Relaxed crystal structures

YbAgAl2 (R-3m), relaxed in r2SCAN:
{"group": "R-3m", "cell": {"a": 5.539, "c": 26.405}, "sites": [["Yb", "3a", 0, 0, 0], ["Yb", "6c", 0, 0, 0.1432], ["Ag", "3b", 0, 0, 0.5], ["Ag", "6c", 0, 0, 0.3352], ["Al", "18h", 0.1638, 0.8362, 0.2502]]}

PrAuGa2 (R-3m), relaxed in r2SCAN:
{"group": "R-3m", "cell": {"a": 5.643, "c": 26.533}, "sites": [["Pr", "3a", 0, 0, 0], ["Pr", "6c", 0, 0, 0.1405], ["Au", "3b", 0, 0, 0.5], ["Au", "6c", 0, 0, 0.338], ["Ga", "18h", 0.1608, 0.8392, 0.25]]}

PrCuAl2 (R-3m), relaxed in r2SCAN:
{"group": "R-3m", "cell": {"a": 5.552, "c": 25.784}, "sites": [["Pr", "3a", 0, 0, 0], ["Pr", "6c", 0, 0, 0.143], ["Cu", "3b", 0, 0, 0.5], ["Cu", "6c", 0, 0, 0.3347], ["Al", "18h", 0.1665, 0.8335, 0.2548]]}

PrAuAl2 (R-3m), relaxed in r2SCAN:
{"group": "R-3m", "cell": {"a": 5.667, "c": 26.495}, "sites": [["Pr", "3a", 0, 0, 0], ["Pr", "6c", 0, 0, 0.1425], ["Au", "3b", 0, 0, 0.5], ["Au", "6c", 0, 0, 0.3366], ["Al", "18h", 0.1635, 0.8365, 0.2516]]}

PrAgGa2 (R-3m), relaxed in r2SCAN:
{"group": "R-3m", "cell": {"a": 5.655, "c": 26.571}, "sites": [["Pr", "3a", 0, 0, 0], ["Pr", "6c", 0, 0, 0.1396], ["Ag", "3b", 0, 0, 0.5], ["Ag", "6c", 0, 0, 0.3361], ["Ga", "18h", 0.162, 0.838, 0.2497]]}
